Relaxed surfaces of BeCd3S4 (Pmn21)

Miller indices refer to the conventional cell with roughly a = 8.0 Å, b = 6.9 Å, c = 6.5 Å. A slab's termination, or an adsorbate's site, needn't be the most stable one. Unless it was free, the lattice is the bulk crystal's, which may come from another functional.

A (100) slab (4 Be, 12 Cd and 16 S atoms), relaxed in r2SCAN with the first 16 atoms held:
32
Lattice="6.4996 0 0 0 6.8657 0 0 0 28.4463" pbc="T T F"
Be 0.007 1.188 11.146
S 4.385 1.225 11.146
Cd 3.261 5.819 11.146
S 0.721 6.053 11.146
S 0.703 2.185 12.905
Cd 3.234 2.248 13.147
Cd 6.484 4.617 13.102
S 3.952 4.681 13.344
S 3.971 0.813 15.102
Cd 0.011 1.046 15.102
S 1.136 5.641 15.102
Be 3.257 5.677 15.102
S 3.952 4.681 16.861
Cd 3.234 2.248 17.058
Cd 6.484 4.617 17.103
S 0.703 2.185 17.3
S 3.908 0.854 7.05
S 1.184 5.571 7.067
Cd 6.288 0.653 7.615
Be 3.053 6.003 7.672
S 3.994 4.69 8.964
Cd 3.27 2.228 9.058
Cd 0.078 4.603 9.111
S 0.731 2.174 9.413
Be 0.013 1.21 19.106
S 4.367 1.237 19.089
Cd 3.252 5.823 19.081
S 0.702 6.041 19.092
Cd 3.003 2.62 20.664
Cd 6.192 4.342 20.655
S 0.634 2.082 20.9
S 3.878 4.814 21.314

A (010) slab (4 Be, 12 Cd and 16 S atoms), relaxed in r2SCAN:
32
Lattice="6.4996 0 0 0 7.9123 0 0 0 26.4858" pbc="T T F"
S 3.864 3.956 7.088
S 4.408 0 7.462
Cd 6.16 3.956 7.877
Be 6.252 0 8.132
Cd 3.325 1.98 8.515
Cd 3.325 5.932 8.515
S 0.737 1.759 8.587
S 0.737 6.154 8.587
S 3.998 2.198 11.016
S 3.998 5.715 11.016
Cd 0.025 1.963 11.064
Cd 0.025 5.949 11.064
S 1.199 3.956 12.046
Be 3.327 3.956 12.023
Cd 3.336 0 12.149
S 0.796 0 12.454
S 4.046 3.956 14.032
Cd 0.086 3.956 14.336
S 4.449 0 14.439
Be 0.077 0 14.463
Cd 3.275 1.993 15.422
Cd 3.275 5.92 15.422
S 0.748 1.758 15.469
S 0.748 6.154 15.469
S 3.987 2.198 17.899
S 3.987 5.715 17.899
Cd 0.075 1.976 17.971
Cd 0.075 5.936 17.971
Be 3.002 3.956 18.353
Cd 2.91 0 18.609
S 1.158 3.956 19.024
S 0.615 0 19.398

A (110) slab (4 Be, 12 Cd and 16 S atoms), relaxed in r2SCAN:
32
Lattice="6.4996 0 0 0 10.4759 0 0 0 24.009" pbc="T T F"
S 1.214 2.26 7.063
S 3.919 0.127 7.599
Be 3.053 1.939 7.785
Cd 6.297 0.524 8.041
S 0.668 6.143 8.199
S 4.045 3.502 8.733
Cd 0.138 3.764 8.782
Cd 2.966 5.753 8.89
Cd 3.302 9.755 9.898
S 0.76 9.924 10.11
Cd 0.059 7.469 10.222
S 4.018 7.355 10.491
S 0.763 2.762 11.152
Cd 3.315 2.967 11.169
Be 0.069 0.772 11.606
S 4.44 0.771 11.638
S 1.19 6.717 12.371
Be 3.319 6.716 12.403
Cd 0.065 4.521 12.84
S 4.013 4.726 12.857
S 0.768 0.133 13.518
Cd 3.309 0.019 13.787
S 4.01 8.039 13.899
Cd 0.053 8.208 14.111
Cd 6.216 1.734 15.119
Cd 3.388 3.723 15.227
S 0.795 3.986 15.276
S 3.918 1.345 15.81
Cd 3.048 6.964 15.968
Be 6.302 5.548 16.224
S 0.669 7.361 16.41
S 4.464 5.228 16.946

A (120) slab (8 Be, 24 Cd and 32 S atoms), relaxed in r2SCAN:
64
Lattice="6.4996 0 0 0 17.2499 0 0 0 26.3712" pbc="T T F"
S 4.438 14.964 7.084
S 0.682 17.003 7.375
Be 6.31 15.23 7.731
Cd 3.096 16.878 7.785
S 3.94 4.234 7.993
S 3.913 11.139 8.272
S 0.7 7.14 8.364
Cd 6.247 4.877 8.469
Cd 3.012 6.402 8.717
Cd 3.353 13.508 8.823
S 0.761 13.743 8.811
Cd 6.217 11.444 9.007
Cd 0.034 0.929 9.497
S 3.993 1.139 9.578
S 1.164 3.183 9.685
Be 3.31 3.169 9.683
Be 0.05 7.743 10.255
S 4.405 7.745 10.344
Cd 3.274 10.032 10.406
S 0.738 9.755 10.566
Cd 0.036 14.598 11.145
S 4 14.351 11.214
Cd 3.314 16.809 11.489
S 4.028 3.983 11.552
S 0.77 16.962 11.655
Cd 0.078 4.002 11.84
S 0.767 6.505 11.898
Cd 3.314 6.356 12.175
S 4.009 11.135 12.614
Cd 0.04 10.88 12.752
S 1.197 13.126 12.824
Be 3.325 13.15 12.852
Be 0.075 0.471 13.52
S 4.446 0.495 13.547
Cd 3.29 2.741 13.619
S 0.759 2.485 13.757
Cd 0.064 7.264 14.196
S 4.017 7.116 14.474
Cd 3.328 9.619 14.531
S 4.019 13.908 14.717
S 0.778 9.637 14.82
Cd 0.064 14.061 14.882
Cd 3.286 16.273 15.226
S 0.75 16.519 15.158
S 3.988 3.866 15.806
Cd 0.025 3.589 15.965
S 1.155 5.875 16.027
Be 3.3 5.878 16.116
S 4.414 10.437 16.686
Be 0.061 10.451 16.688
S 0.743 12.481 16.793
Cd 3.284 12.692 16.874
Cd 2.967 2.177 17.364
Cd 0.103 0.113 17.548
S 4.011 17.128 17.56
Cd 6.262 7.219 17.654
Cd 2.997 8.743 17.902
S 3.95 6.481 18.007
S 0.663 2.482 18.099
S 0.69 9.387 18.378
Cd 6.346 13.992 18.587
Be 3.06 15.641 18.64
S 3.932 13.868 18.997
S 1.188 15.906 19.287
